Relaxed crystal structures

CsBi5Te8 (C2/m), relaxed in r2SCAN+rVV10:
{"group": "C2/m", "cell": {"a": 22.738, "b": 4.426, "c": 10.861, "beta": 102.86}, "sites": [["Cs", "2a", 0, 0, 0], ["Bi", "2d", 0, 0.5, 0.5], ["Bi", "4i", 0.1552, 0, 0.4698], ["Bi", "4i", 0.2035, 0, 0.8469], ["Te", "4i", 0.0721, 0, 0.6702], ["Te", "4i", 0.2656, 0, 0.3429], ["Te", "4i", 0.3364, 0, -0.0074], ["Te", "4i", 0.4157, 0, 0.6928]]}

TlSc5Te8 (C2/m), relaxed in r2SCAN+rVV10:
{"group": "C2/m", "cell": {"a": 21.333, "b": 4.129, "c": 10.113, "beta": 104.65}, "sites": [["Tl", "2a", 0, 0, 0], ["Sc", "2d", 0, 0.5, 0.5], ["Sc", "4i", 0.1539, 0, 0.4712], ["Sc", "4i", 0.2056, 0, 0.8452], ["Te", "4i", 0.0752, 0, 0.6663], ["Te", "4i", 0.2632, 0, 0.344], ["Te", "4i", 0.3371, 0, 0.001], ["Te", "4i", 0.4188, 0, 0.6959]]}

CsLa5Te8 (C2/m), relaxed in r2SCAN+rVV10:
{"group": "C2/m", "cell": {"a": 23.925, "b": 4.658, "c": 10.876, "beta": 102.91}, "sites": [["Cs", "2a", 0, 0, 0], ["La", "2d", 0, 0.5, 0.5], ["La", "4i", 0.1548, 0, 0.4397], ["La", "4i", 0.2006, 0, 0.8423], ["Te", "4i", 0.0773, 0, 0.6514], ["Te", "4i", 0.2766, 0, 0.3609], ["Te", "4i", 0.3314, 0, -0.0094], ["Te", "4i", 0.4216, 0, 0.7061]]}

RbBi5Te8 (C2/m), relaxed in r2SCAN+rVV10:
{"group": "C2/m", "cell": {"a": 22.768, "b": 4.426, "c": 10.771, "beta": 103.06}, "sites": [["Rb", "2a", 0, 0, 0], ["Bi", "2d", 0, 0.5, 0.5], ["Bi", "4i", 0.1543, 0, 0.4661], ["Bi", "4i", 0.2032, 0, 0.847], ["Te", "4i", 0.0724, 0, 0.6706], ["Te", "4i", 0.2665, 0, 0.3452], ["Te", "4i", 0.3368, 0, -0.0079], ["Te", "4i", 0.4176, 0, 0.6979]]}

AgBi5Te8 (C2/m), relaxed in r2SCAN+rVV10:
{"group": "C2/m", "cell": {"a": 14.684, "b": 4.415, "c": 15.979, "beta": 113.83}, "sites": [["Ag", "2d", 0, 0.5, 0.5], ["Bi", "2a", 0, 0, 0], ["Bi", "4i", 0.3445, 0, 0.1382], ["Bi", "4i", 0.2152, 0.5, 0.3673], ["Te", "4i", -0.001, 0, 0.1961], ["Te", "4i", 0.1197, 0, 0.4525], ["Te", "4i", 0.3421, 0, 0.3274], ["Te", "4i", 0.1634, 0.5, 0.0713]]}

Cs5LaTe8 (I-4), relaxed in r2SCAN+rVV10:
{"group": "I-4", "cell": {"a": 11.481, "c": 9.927}, "sites": [["La", "2a", 0, 0, 0], ["Cs", "2d", 0, 0.5, 0.75], ["Cs", "8g", 0.8866, 0.2624, 0.3809], ["Te", "8g", 0.1728, 0.0662, 0.2466], ["Te", "8g", 0.2767, 0.08, -0.004]]}

K5LaTe8 (I-4), relaxed in r2SCAN+rVV10:
{"group": "I-4", "cell": {"a": 12.321, "c": 7.569}, "sites": [["La", "2a", 0, 0, 0], ["K", "2d", 0, 0.5, 0.75], ["K", "8g", 0.7854, 0.2448, 0.3261], ["Te", "8g", 0.1692, 0.0319, 0.3303], ["Te", "8g", 0.2678, 0.0108, 0.9998]]}

Cs5ScTe8 (I-4), relaxed in r2SCAN+rVV10:
{"group": "I-4", "cell": {"a": 12.603, "c": 8.421}, "sites": [["Sc", "2a", 0, 0, 0], ["Cs", "2d", 0, 0.5, 0.75], ["Cs", "8g", 0.8089, 0.2377, 0.3323], ["Te", "8g", 0.1376, 0.0514, 0.3008], ["Te", "8g", 0.2411, 0.008, 1.0198]]}

Cs5AcTe8 (I-4), relaxed in r2SCAN+rVV10:
{"group": "I-4", "cell": {"a": 11.607, "c": 9.964}, "sites": [["Ac", "2a", 0, 0, 0], ["Cs", "2d", 0, 0.5, 0.75], ["Cs", "8g", 0.884, 0.2612, 0.3793], ["Te", "8g", 0.1781, 0.0686, 0.2492], ["Te", "8g", 0.2806, 0.0801, -0.0021]]}
